Relaxed structures from a DFT study of SiH2(NMe2)2 adsorbed on α-cristobalite SiO2(101) with 2.4 OSiMe3 and 2.4 OH per nm²

They can include metastable forms and reference structures, such as a clean host or a free molecule. Learned potentials proposed many of the starting structures, and made any amorphous part.

A slab (C16H62N2O64Si37), relaxed in r2SCAN+rVV10 with the first 40 atoms held:
181
Lattice="12.8567 0 0 -2.0524 12.6918 0 0 0 33" pbc="T T F"
H 7.08 2.814 5
H 3.353 5.987 5
H -0.375 9.16 5
H 8.755 12.333 5
H 1.73 0.184 5.474
H 10.859 3.357 5.474
H 7.132 6.53 5.474
H 3.405 9.703 5.474
O 5.86 1.102 6.332
O 2.133 4.275 6.332
O 11.262 7.448 6.332
O 7.535 10.621 6.332
Si 6.589 2.542 6.355
Si 2.862 5.715 6.355
Si -0.866 8.888 6.355
Si 8.264 12.061 6.355
Si 2.254 0.294 6.843
O 9.267 0.518 6.773
Si 11.383 3.467 6.843
O 5.539 3.691 6.773
Si 7.656 6.64 6.843
O 1.812 6.864 6.773
Si 3.929 9.813 6.843
O 10.941 10.037 6.773
O 0 2.816 6.898
O 9.129 5.989 6.898
O 5.402 9.162 6.898
O 1.675 12.335 6.898
Si 5.232 0.017 7.345
O 2.383 1.84 7.29
Si 1.505 3.19 7.345
O 11.512 5.013 7.29
Si 10.634 6.363 7.345
O 7.785 8.186 7.29
Si 6.907 9.536 7.345
O 4.058 11.358 7.29
O 7.806 2.577 7.414
O 4.078 5.75 7.414
O 0.351 8.923 7.414
O 9.48 12.096 7.414
Si 9.107 1.718 7.845
Si 5.375 4.894 7.839
Si 1.648 8.068 7.836
Si 10.775 11.234 7.844
O 10.408 2.675 7.865
O 6.682 5.844 7.865
O 2.957 9.016 7.864
O -0.774 12.185 7.867
O 5.274 0.644 8.839
O 10.658 7 8.832
O 6.953 10.146 8.849
O 1.521 3.81 8.851
O 8.938 1.102 9.325
O 5.161 4.295 9.319
O 1.436 7.474 9.317
O 10.553 10.602 9.312
O 9.751 4.999 10.247
O 6.021 8.134 10.236
O 2.182 11.339 10.153
Si 4.885 0.119 10.316
O 0.544 1.863 10.259
Si 10.338 6.504 10.334
Si 6.596 9.64 10.341
Si 1.181 3.344 10.37
O 7.43 3.802 10.582
O 3.705 6.961 10.562
O -0.075 10.031 10.624
O 11.15 0.582 10.739
Si 5.903 4.285 10.75
Si 2.198 7.503 10.736
Si 9.632 1.117 10.786
Si -1.576 10.616 10.753
O 3.776 1.076 11.001
O 9.222 7.458 11.019
O 5.465 10.588 11.003
O 0.123 4.336 11.087
Si 8.894 4.037 11.232
O 11.675 6.593 11.223
Si 5.157 7.189 11.229
Si 1.399 10.376 11.197
O 6.184 0.124 11.271
Si 12.653 0.864 11.291
O 2.526 3.363 11.27
O 7.883 9.699 11.31
O -1.48 12.127 11.318
O 9.625 2.613 11.397
O 5.898 5.767 11.411
O 2.232 9.001 11.358
O 8.779 0.128 11.734
O 5.12 3.253 11.705
O 1.414 6.536 11.747
O 10.441 9.696 11.782
Si 3.722 2.451 11.856
Si 0.015 5.735 11.89
Si 9.093 8.81 11.907
Si 5.367 11.959 11.864
O -0.134 1.554 12.735
O 8.806 4.684 12.716
O 5.048 7.838 12.712
O 1.333 11.065 12.664
H 0.986 11.963 12.705
H 8.443 5.572 12.786
H 4.742 8.748 12.782
H 9.256 11.765 13.139
H 0.046 8.64 13.185
O 3.509 2.079 13.409
O 8.823 8.412 13.434
O 5.133 11.584 13.412
H 6.29 1.882 13.489
O -0.249 5.591 13.473
H 12.502 1.056 13.574
H 4.007 5.176 13.715
H 11.304 8.45 13.888
H -1.319 11.622 13.871
H 7.984 1.721 13.955
H 10.134 0.02 14.062
H 11.05 2.5 14.079
C -0.487 8.378 14.1
C 8.935 12.039 14.149
H 1.046 3.841 14.175
H 2.466 7.051 14.246
C 6.955 1.568 14.296
H 5.393 4.248 14.288
C 4.37 4.547 14.531
H 9.516 3.189 14.609
H 7.241 5.877 14.592
H 8.607 11.12 14.648
Si 0.045 6.699 14.69
H 6.479 9.851 14.693
H 2.189 12.472 14.656
Si 3.329 3.02 14.78
H -0.232 9.141 14.84
Si 4.681 12.466 14.759
N 12.082 0.015 14.861
C 10.526 2.925 14.934
H 5.781 8.243 14.893
C -1.608 11.89 14.89
H 1.035 2.309 15.025
C 1.51 3.291 14.991
H 8.946 5.691 15.022
Si 8.243 8.112 14.96
H 2.842 10.868 14.971
H 6.796 2.24 15.142
C 1.851 6.819 15.118
H 11.039 3.854 15.206
C 8.047 6.278 15.212
C 6.584 8.902 15.22
C 2.957 11.93 15.206
H -0.791 12.456 15.342
H 4.406 5.167 15.43
H -1.739 10.959 15.452
H 2.239 5.911 15.576
H 1.979 7.634 15.837
H 1.28 3.796 15.932
N 10.457 1.983 16.044
H 10.891 6.089 16.041
H 10.472 8.583 16.014
H 6.83 12.178 16.024
C -0.891 6.16 16.209
C 9.426 8.794 16.234
C 5.763 12.096 16.227
H 4.952 1.852 16.308
C 3.901 2.135 16.315
H 7.755 6.11 16.253
H 6.455 9.097 16.288
H 2.776 12.065 16.273
Si 11.654 0.81 16.358
H 9.312 9.873 16.357
H 3.306 1.244 16.519
H -0.541 5.189 16.565
H 5.56 11.111 16.646
H 8.595 2.644 16.75
H 0.106 1.274 16.9
H 7.575 0.144 16.998
H -0.728 6.884 17.012
C 9.611 2.461 17.121
H 3.749 2.824 17.152
H 9.192 8.337 17.2
H 9.01 12.57 17.36
H 9.98 3.405 17.548
H 9.552 1.723 17.923

A slab (C16H62N2O64Si37), relaxed in r2SCAN+rVV10 with the first 40 atoms held:
181
Lattice="12.8567 0 0 -2.0524 12.6918 0 0 0 33" pbc="T T F"
H 7.08 2.814 5
H 3.353 5.987 5
H -0.375 9.16 5
H 8.755 12.333 5
H 1.73 0.184 5.474
H 10.859 3.357 5.474
H 7.132 6.53 5.474
H 3.405 9.703 5.474
O 5.86 1.102 6.332
O 2.133 4.275 6.332
O 11.262 7.448 6.332
O 7.535 10.621 6.332
Si 6.589 2.542 6.355
Si 2.862 5.715 6.355
Si -0.866 8.888 6.355
Si 8.264 12.061 6.355
Si 2.254 0.294 6.843
O 9.267 0.518 6.773
Si 11.383 3.467 6.843
O 5.539 3.691 6.773
Si 7.656 6.64 6.843
O 1.812 6.864 6.773
Si 3.929 9.813 6.843
O 10.941 10.037 6.773
O 0 2.816 6.898
O 9.129 5.989 6.898
O 5.402 9.162 6.898
O 1.675 12.335 6.898
Si 5.232 0.017 7.345
O 2.383 1.84 7.29
Si 1.505 3.19 7.345
O 11.512 5.013 7.29
Si 10.634 6.363 7.345
O 7.785 8.186 7.29
Si 6.907 9.536 7.345
O 4.058 11.358 7.29
O 7.806 2.577 7.414
O 4.078 5.75 7.414
O 0.351 8.923 7.414
O 9.48 12.096 7.414
Si 9.109 1.72 7.84
Si 5.377 4.895 7.84
Si 1.648 8.066 7.84
Si 10.776 11.234 7.848
O 10.409 2.677 7.865
O 6.682 5.846 7.865
O 2.955 9.017 7.865
O -0.774 12.186 7.867
O 5.252 0.644 8.84
O 1.529 3.809 8.844
O 10.674 6.999 8.832
O 6.921 10.161 8.843
O 8.95 1.099 9.317
O 5.178 4.298 9.322
O 1.446 7.466 9.321
O 10.558 10.613 9.323
O 9.707 5.032 10.243
O 2.152 11.374 10.206
Si 4.857 0.157 10.33
O 0.554 1.867 10.28
Si 10.311 6.529 10.333
O 5.955 8.185 10.253
Si 6.552 9.684 10.342
Si 1.168 3.359 10.358
O 7.426 3.792 10.642
O 3.683 6.934 10.631
O -0.088 10.024 10.656
O 11.162 0.583 10.757
Si 9.649 1.137 10.771
Si 5.905 4.305 10.762
Si 2.18 7.502 10.757
Si -1.587 10.621 10.774
O 3.758 1.13 11.006
O 0.09 4.369 11.009
O 9.189 7.508 10.963
O 5.442 10.649 11.018
Si 1.386 10.374 11.227
O 6.167 0.19 11.27
Si 12.665 0.867 11.312
O 2.499 3.415 11.274
Si 8.903 4.051 11.251
O 11.621 6.602 11.267
Si 5.147 7.204 11.258
O 2.242 9.01 11.349
O 7.853 9.75 11.287
O -1.471 12.13 11.343
O 9.67 2.639 11.361
O 5.929 5.798 11.399
O 8.774 0.18 11.729
O 5.09 3.305 11.722
O 1.357 6.571 11.772
O 10.408 9.713 11.795
Si 3.692 2.503 11.864
Si -0.02 5.726 11.878
Si 9.047 8.839 11.878
Si 5.352 12.03 11.864
O 1.323 11.013 12.717
O -0.113 1.561 12.756
O 8.872 4.661 12.753
O 5.081 7.832 12.754
H 4.74 8.727 12.848
H 0.882 11.865 12.803
H 8.398 5.486 12.89
H 8.779 12.226 13.07
O 3.457 2.156 13.42
O -0.259 5.441 13.44
O 8.727 8.408 13.385
O 5.119 11.71 13.424
H 3.346 5.306 13.469
H -0.135 8.524 13.519
H 12.416 1.129 13.585
H 7.894 1.863 13.62
H 6.153 2.106 13.602
H 10.309 1.847 13.749
H 11.027 8.135 13.816
H 4.937 4.69 13.926
C 8.907 11.971 14.124
C 6.984 1.749 14.212
H 6.783 6.11 14.228
H 9.653 11.177 14.197
C 3.91 4.822 14.272
C -0.837 8.12 14.256
H 6.367 9.946 14.323
H 0.772 3.544 14.353
H 4.274 0.064 14.54
H 7.945 11.584 14.476
H -0.903 12.445 14.463
Si 3.21 3.159 14.737
Si 4.688 12.661 14.729
C 10.495 1.596 14.796
Si -0.289 6.425 14.782
H 2.098 7.075 14.824
N 11.414 0.452 14.884
Si 8.023 8.149 14.865
H 8.323 5.645 14.993
C 7.506 6.366 15.009
H -0.079 10.988 15.031
H 2.783 11.148 14.996
H 7.082 2.419 15.069
C 1.399 3.106 15.129
H 3.935 5.509 15.119
H 5.611 8.582 15.14
H -0.843 8.807 15.105
C 6.509 9.202 15.106
H 1.111 2.058 15.232
C 2.94 12.217 15.155
H 9.532 1.406 15.279
H 10.954 2.469 15.263
C -0.511 11.942 15.35
C 1.391 6.665 15.548
H 10.44 5.429 15.567
H 0.304 12.552 15.758
C 11.437 5.568 15.987
H 1.821 5.76 15.974
H 6.983 6.243 15.963
H 5.159 2.368 16.113
H 1.185 3.595 16.082
H 9.639 9.6 16.06
H 6.588 9.734 16.054
H 6.765 12.165 16.113
H 11.839 4.578 16.216
H 10.105 7.905 16.215
C 9.255 8.585 16.19
H 2.73 12.44 16.203
C 4.096 2.549 16.26
N -1.568 11.719 16.321
C 5.693 12.281 16.257
H 1.286 7.396 16.356
Si 12.034 0.118 16.476
H 3.642 1.644 16.665
H 5.318 11.38 16.745
H 11.343 6.112 16.93
H 7.597 0.42 16.956
H 3.996 3.33 17.022
H 12.329 1.46 17.054
H -0.748 9.967 17.139
H 8.759 8.538 17.164
H 9.005 12.126 17.371
C -1.121 10.945 17.464
H -0.309 11.443 18.013
H 10.909 10.774 18.155

A slab (C16H62N2O64Si37), relaxed in r2SCAN+rVV10 with the first 40 atoms held:
181
Lattice="12.8567 0 0 -2.0524 12.6918 0 0 0 33" pbc="T T F"
H 7.08 2.814 5
H 3.353 5.987 5
H -0.375 9.16 5
H 8.755 12.333 5
H 1.73 0.184 5.474
H 10.859 3.357 5.474
H 7.132 6.53 5.474
H 3.405 9.703 5.474
O 5.86 1.102 6.332
O 2.133 4.275 6.332
O 11.262 7.448 6.332
O 7.535 10.621 6.332
Si 6.589 2.542 6.355
Si 2.862 5.715 6.355
Si -0.866 8.888 6.355
Si 8.264 12.061 6.355
Si 2.254 0.294 6.843
O 9.267 0.518 6.773
Si 11.383 3.467 6.843
O 5.539 3.691 6.773
Si 7.656 6.64 6.843
O 1.812 6.864 6.773
Si 3.929 9.813 6.843
O 10.941 10.037 6.773
O 0 2.816 6.898
O 9.129 5.989 6.898
O 5.402 9.162 6.898
O 1.675 12.335 6.898
Si 5.232 0.017 7.345
O 2.383 1.84 7.29
Si 1.505 3.19 7.345
O 11.512 5.013 7.29
Si 10.634 6.363 7.345
O 7.785 8.186 7.29
Si 6.907 9.536 7.345
O 4.058 11.358 7.29
O 7.806 2.577 7.414
O 4.078 5.75 7.414
O 0.351 8.923 7.414
O 9.48 12.096 7.414
Si 9.105 1.723 7.833
Si 5.377 4.892 7.846
Si 1.648 8.067 7.839
O 10.411 2.672 7.865
O 6.681 5.845 7.866
O 2.956 9.015 7.866
Si 10.778 11.235 7.854
O -0.774 12.19 7.865
O 5.274 0.645 8.834
O 10.68 7.001 8.83
O 6.912 10.151 8.848
O 1.537 3.797 8.851
O 8.888 1.123 9.307
O 5.186 4.293 9.332
O 1.431 7.47 9.32
O 10.591 10.637 9.344
O 9.631 5.05 10.203
O 2.145 11.384 10.195
Si 4.851 0.169 10.316
O 0.521 1.865 10.294
Si 10.267 6.535 10.319
O 5.892 8.208 10.273
Si 6.513 9.699 10.349
Si 1.15 3.351 10.356
O 11.115 0.58 10.639
Si 9.615 1.156 10.743
O 7.391 3.766 10.72
O 3.643 6.914 10.66
Si 5.874 4.308 10.794
Si 2.146 7.504 10.765
O -0.095 10.093 10.774
Si -1.607 10.657 10.824
O 3.738 1.17 10.921
O 9.156 7.539 10.921
O 0.046 4.354 10.981
O 5.411 10.689 11.002
Si 8.89 4.06 11.25
O 6.133 0.214 11.29
Si 12.569 0.873 11.288
O 9.695 2.662 11.335
O 2.442 3.406 11.322
O 11.556 6.572 11.284
Si 5.107 7.207 11.277
O 7.806 9.754 11.308
Si 1.415 10.408 11.267
O 5.914 5.812 11.4
O 2.226 9.011 11.351
O -1.548 12.165 11.413
O 8.752 0.22 11.719
O 5.027 3.343 11.765
O 1.294 6.578 11.765
O 10.371 9.724 11.804
Si 3.66 2.485 11.861
Si -0.065 5.707 11.864
Si 9.014 8.844 11.873
Si 5.333 12.062 11.863
O 8.931 4.684 12.746
O 12.469 1.482 12.788
O 5.036 7.813 12.781
O 1.486 11.052 12.752
H 12.098 2.363 12.902
H 8.438 5.492 12.913
H 4.646 8.684 12.9
H 1.086 11.914 12.907
O 3.418 2.011 13.38
O -0.288 5.344 13.413
O 8.711 8.362 13.367
O 5.158 11.773 13.434
H 7.783 2.22 13.527
H -0.158 8.418 13.494
H 11.013 8.003 13.801
H 6.107 1.857 13.938
H 3.682 5.068 13.911
H 10.014 0.416 14.134
H -1.072 10.815 14.061
H 6.743 6.102 14.213
C -0.848 8.012 14.24
H 6.362 9.899 14.242
C 7.135 1.808 14.303
H -0.576 12.495 14.336
H 0.882 3.57 14.44
H 5.15 4.244 14.44
Si 7.635 0.061 14.726
C 4.103 4.43 14.693
H 2.125 6.882 14.712
Si 3.213 2.799 14.841
Si -0.285 6.324 14.768
C -1.085 11.631 14.791
Si 8.009 8.129 14.852
C 9.48 0.02 15
H 8.27 5.625 14.997
C 7.46 6.356 14.999
H 10.733 11.923 14.959
H 0.932 1.944 15.124
H -0.866 8.711 15.079
C 6.525 9.226 15.084
H 7.219 2.468 15.172
C 1.39 2.935 15.167
H 5.619 8.631 15.213
H 7.809 11.71 15.201
H 1.008 9.92 15.255
H 1.527 11.59 15.392
C 1.427 6.516 15.469
H 4.08 4.997 15.626
H 10.433 5.399 15.598
H 9.739 0.647 15.859
H 1.83 5.594 15.886
H 6.928 6.242 15.948
C 0.925 10.814 15.882
C 11.449 5.482 15.988
H 9.69 9.536 16.006
H 6.658 9.839 15.977
N -0.459 11.224 16.035
H 3.584 12.081 16.006
H 5.024 1.628 16.092
C 3.956 1.797 16.215
H 1.21 3.342 16.166
H 11.81 4.47 16.184
H 10.08 7.826 16.199
C 9.261 8.542 16.163
C 4.656 12.11 16.203
H 3.459 0.831 16.325
H 1.393 7.26 16.271
H 4.97 11.099 16.464
H 11.409 6.012 16.943
H 1.363 10.599 16.858
H 6.869 0.058 17.075
H 8.775 8.544 17.143
H 3.81 2.337 17.155
H -0.867 8.858 17.346
H 10.286 11.773 17.303
Si -1.107 11.63 17.568
H 1.413 0.21 18.199
C -0.717 9.019 18.414
H 0.207 8.504 18.711
N -0.621 10.435 18.695
H 11.307 8.543 18.951
C -0.346 10.724 20.085
H -0.239 11.798 20.236
H 0.586 10.24 20.403
H -1.146 10.365 20.748

A slab (C16H62N2O64Si37), relaxed in r2SCAN+rVV10 with the first 40 atoms held:
181
Lattice="12.8567 0 0 -2.0524 12.6918 0 0 0 33" pbc="T T F"
H 7.08 2.814 5
H 3.353 5.987 5
H -0.375 9.16 5
H 8.755 12.333 5
H 1.73 0.184 5.474
H 10.859 3.357 5.474
H 7.132 6.53 5.474
H 3.405 9.703 5.474
O 5.86 1.102 6.332
O 2.133 4.275 6.332
O 11.262 7.448 6.332
O 7.535 10.621 6.332
Si 6.589 2.542 6.355
Si 2.862 5.715 6.355
Si -0.866 8.888 6.355
Si 8.264 12.061 6.355
Si 2.254 0.294 6.843
O 9.267 0.518 6.773
Si 11.383 3.467 6.843
O 5.539 3.691 6.773
Si 7.656 6.64 6.843
O 1.812 6.864 6.773
Si 3.929 9.813 6.843
O 10.941 10.037 6.773
O 0 2.816 6.898
O 9.129 5.989 6.898
O 5.402 9.162 6.898
O 1.675 12.335 6.898
Si 5.232 0.017 7.345
O 2.383 1.84 7.29
Si 1.505 3.19 7.345
O 11.512 5.013 7.29
Si 10.634 6.363 7.345
O 7.785 8.186 7.29
Si 6.907 9.536 7.345
O 4.058 11.358 7.29
O 7.806 2.577 7.414
O 4.078 5.75 7.414
O 0.351 8.923 7.414
O 9.48 12.096 7.414
Si 9.103 1.722 7.834
Si 5.377 4.892 7.846
Si 1.649 8.069 7.839
O 10.41 2.67 7.867
O 6.682 5.845 7.866
O 2.957 9.015 7.865
Si 10.778 11.235 7.856
O -0.774 12.19 7.865
O 5.28 0.633 8.836
O 1.528 3.802 8.85
O 10.671 7.003 8.828
O 6.941 10.149 8.846
O 8.869 1.12 9.307
O 5.179 4.296 9.333
O 1.429 7.487 9.324
O 10.59 10.649 9.351
O 9.602 5.071 10.215
O 2.122 11.402 10.239
Si 4.838 0.183 10.32
O 0.484 1.881 10.28
Si 10.245 6.553 10.317
O 5.877 8.223 10.258
Si 6.508 9.709 10.339
Si 1.122 3.365 10.354
O 11.085 0.572 10.635
Si 9.59 1.159 10.747
O 7.371 3.767 10.735
O 3.631 6.94 10.675
Si 5.859 4.324 10.799
Si 2.133 7.525 10.775
O -0.115 10.114 10.807
Si -1.626 10.68 10.84
O 3.729 1.212 10.88
O 9.14 7.569 10.907
O 5.396 10.723 10.93
O 0.017 4.371 10.976
O 6.109 0.234 11.31
Si 12.535 0.893 11.279
O 9.684 2.67 11.322
O 2.405 3.416 11.332
Si 8.872 4.065 11.256
O 11.534 6.595 11.282
Si 5.103 7.228 11.275
O 7.767 9.757 11.345
Si 1.39 10.427 11.312
O 5.909 5.833 11.391
O 2.197 9.026 11.381
O -1.572 12.191 11.425
O 8.722 0.241 11.739
Si 3.639 2.503 11.848
O 4.994 3.382 11.777
O 1.278 6.584 11.756
O 10.34 9.755 11.817
Si 5.313 12.059 11.843
Si -0.087 5.727 11.857
Si 8.997 8.857 11.884
O 12.414 1.53 12.766
O 8.92 4.668 12.759
O 5.052 7.837 12.779
O 1.445 11.067 12.802
H 12.04 2.412 12.859
H 8.456 5.492 12.934
H 4.666 8.71 12.906
H 1.121 11.965 12.928
O 3.412 1.981 13.351
O -0.313 5.387 13.411
O 8.726 8.348 13.377
H -0.013 8.456 13.417
O 5.129 11.673 13.392
H 7.622 2.113 13.644
H 11.16 8.188 13.867
H 5.938 1.703 13.976
H 3.909 4.955 14.161
C -0.67 8.111 14.22
H 9.847 0.432 14.336
H 0.983 3.673 14.335
H 6.831 6.037 14.319
H 6.378 9.851 14.334
C 6.952 1.658 14.379
H 2.247 6.802 14.528
H -0.626 12.138 14.642
H 10.519 12.589 14.616
H 5.276 3.979 14.697
Si -0.182 6.394 14.741
H 10.992 10.882 14.693
Si 5.421 12.6 14.752
H 0.844 2.031 14.949
Si 3.194 2.675 14.855
C 4.232 4.223 14.905
Si 8.068 8.104 14.879
H 8.404 5.602 15.031
H -0.545 8.813 15.048
C -1.62 11.891 15.047
C 1.381 2.974 15.07
C 7.581 6.316 15.066
C 6.542 9.136 15.139
C 7.244 12.625 15.138
H 5.655 8.504 15.206
H 6.992 2.28 15.277
C 1.577 6.502 15.338
H 7.68 11.636 15.278
H 10.541 5.59 15.704
H 1.95 5.571 15.761
H 3.363 11.751 15.804
H 4.187 4.708 15.883
H 3.265 0.485 15.989
C 11.58 5.631 16.036
H 7.097 6.203 16.041
H 9.608 9.647 16.04
H 9.472 0.504 16.053
C 3.738 1.458 16.148
H 1.161 3.357 16.07
H 1.639 7.271 16.114
H 10.239 7.999 16.112
H 6.631 9.696 16.072
C 4.408 11.832 16.11
H 4.817 1.315 16.169
H 11.902 4.605 16.23
C 9.329 8.595 16.155
H 4.761 10.828 16.344
H 11.801 1.328 16.371
N -1.646 11.961 16.494
H 0.284 11.14 16.788
H -1.053 9.987 16.945
H 11.615 6.179 16.98
H 4.445 12.426 17.027
H 3.423 1.81 17.134
C -0.751 11.023 17.141
H 8.899 8.479 17.154
Si 12.581 0.564 17.383
H 8.721 11.156 17.582
H 0.705 1.485 18.032
H -0.763 11.17 18.223
C 8.625 11.631 18.559
H 7.609 12.043 18.643
N 9.641 12.65 18.719
H 8.73 10.851 19.325
C 11.64 0.618 20.005
H 12.445 1.349 20.089
H 10.687 1.141 20.164
H 9.701 12.582 20.819

The free adsorbate (C4H14N2Si), relaxed in r2SCAN+rVV10:
21
C4H14N2Si
Si 0.472 -0.153 0.998
H -0.15 -0.848 2.162
H 1.836 0.302 1.398
C -1.668 1.547 1.537
N -0.666 1.066 0.612
C -0.499 1.917 -0.547
H -1.776 0.856 2.374
H -1.415 2.536 1.943
H -2.642 1.636 1.04
H -0.178 2.931 -0.271
H 0.246 1.492 -1.221
H -1.442 2.008 -1.101
C -0.318 -1.647 -1.185
N 0.767 -1.098 -0.4
C 2.054 -1.677 -0.716
H -0.438 -2.728 -1.026
H -1.257 -1.155 -0.925
H -0.14 -1.489 -2.256
H 2.838 -1.207 -0.122
H 2.294 -1.531 -1.776
H 2.08 -2.758 -0.519
